Relaxed structures from a DFT study of CH3C adsorbed on Al/Co-terminated CoAl(110)

They can include metastable forms and reference structures, such as a clean host or a free molecule. Learned potentials proposed many of the starting structures, and made any amorphous part.

A slab (Al32C2Co32H3), relaxed in rev-vdW-DF2 with the first 32 atoms held:
69
Lattice="9.8332 0 0 -3.2777 9.2708 0 0 0 22.5" pbc="T T F"
Al 0 0 6
Co 2.458 0 6
Al 4.917 0 6
Co 7.375 0 6
Co -0.819 2.318 6
Al 1.639 2.318 6
Co 4.097 2.318 6
Al 6.555 2.318 6
Al -1.639 4.635 6
Co 0.819 4.635 6
Al 3.278 4.635 6
Co 5.736 4.635 6
Co -2.458 6.953 6
Al 0 6.953 6
Co 2.458 6.953 6
Al 4.917 6.953 6
Co 0.819 1.159 8.007
Al 3.278 1.159 8.007
Co 5.736 1.159 8.007
Al 8.194 1.159 8.007
Al 0 3.477 8.007
Co 2.458 3.477 8.007
Al 4.917 3.477 8.007
Co 7.375 3.477 8.007
Co -0.819 5.794 8.007
Al 1.639 5.794 8.007
Co 4.097 5.794 8.007
Al 6.555 5.794 8.007
Al -1.639 8.112 8.007
Co 0.819 8.112 8.007
Al 3.278 8.112 8.007
Co 5.736 8.112 8.007
Co 2.45 0.008 10.01
Co 7.383 0 10.002
Co -0.809 2.312 10.008
Al 1.639 2.318 9.992
Co 4.086 2.323 10.01
Al 6.555 2.318 10.008
Co 0.828 4.627 10.008
Al 3.282 4.641 10.016
Co 5.729 4.636 10.002
Al 8.186 4.641 10.02
Co 2.461 6.946 10.002
Co -2.461 6.96 10.001
Al 0 6.953 10.008
Al 4.917 6.953 10.023
Al 1.647 9.265 10.021
Al 6.551 9.265 10.017
Co 5.765 1.172 11.936
Co 7.348 3.463 11.936
Co -0.815 5.823 11.935
Co 0.817 8.079 11.936
Co 0.886 1.25 12.021
Co 2.395 3.384 12.018
Co 4.091 5.783 11.95
Co 5.745 8.122 11.951
Al 3.359 1.101 12.133
Al -0.078 3.531 12.125
Al 6.562 5.79 12.133
Al 3.273 8.116 12.133
Al 8.219 1.169 12.156
Al 4.895 3.466 12.154
Al 1.637 5.766 12.157
Al -1.636 8.135 12.153
C 1.641 2.318 13.297
C 1.622 2.325 14.789
H 0.898 3.081 15.144
H 1.318 1.351 15.204
H 2.605 2.606 15.202

A slab (Al32C2Co32H3), relaxed in rev-vdW-DF2 with the first 32 atoms held:
69
Lattice="9.8332 0 0 -3.2777 9.2708 0 0 0 22.5" pbc="T T F"
Al 0 0 6
Co 2.458 0 6
Al 4.917 0 6
Co 7.375 0 6
Co -0.819 2.318 6
Al 1.639 2.318 6
Co 4.097 2.318 6
Al 6.555 2.318 6
Al -1.639 4.635 6
Co 0.819 4.635 6
Al 3.278 4.635 6
Co 5.736 4.635 6
Co -2.458 6.953 6
Al 0 6.953 6
Co 2.458 6.953 6
Al 4.917 6.953 6
Co 0.819 1.159 8.007
Al 3.278 1.159 8.007
Co 5.736 1.159 8.007
Al 8.194 1.159 8.007
Al 0 3.477 8.007
Co 2.458 3.477 8.007
Al 4.917 3.477 8.007
Co 7.375 3.477 8.007
Co -0.819 5.794 8.007
Al 1.639 5.794 8.007
Co 4.097 5.794 8.007
Al 6.555 5.794 8.007
Al -1.639 8.112 8.007
Co 0.819 8.112 8.007
Al 3.278 8.112 8.007
Co 5.736 8.112 8.007
Co 2.458 0 9.979
Al 4.908 0.013 10.047
Co 7.375 0 10.009
Co -0.782 2.292 10.025
Al 1.654 2.313 10.047
Co 4.117 2.345 9.971
Al 6.575 2.323 10.001
Co 0.82 4.635 10.009
Co 5.736 4.635 9.991
Al 8.196 4.615 10.001
Al 3.276 4.656 10.002
Al 4.897 6.948 10.001
Co 7.356 6.926 9.972
Al -0.015 6.958 10.048
Co 2.421 6.979 10.025
Al -3.268 9.258 10.048
Co 5.823 1.212 11.934
Co 7.42 3.445 11.936
Co 2.48 3.575 11.935
Co -0.841 5.693 11.934
Co 4.052 5.826 11.936
Co 5.649 8.058 11.935
Co 1.018 1.023 12.071
Al 8.266 1.133 12.147
Al 3.441 1.388 12.058
Al 0.047 3.417 12.149
Al 1.591 5.854 12.148
Al -1.801 7.881 12.062
Co 0.626 8.253 12.071
Al 4.96 3.538 12.153
Al 6.512 5.732 12.153
Al 3.206 8.137 12.15
C 2.458 0.001 13.1
C 2.453 0.015 14.624
H 1.467 0.305 15.021
H 3.192 0.732 15.019
H -0.57 8.296 15.036
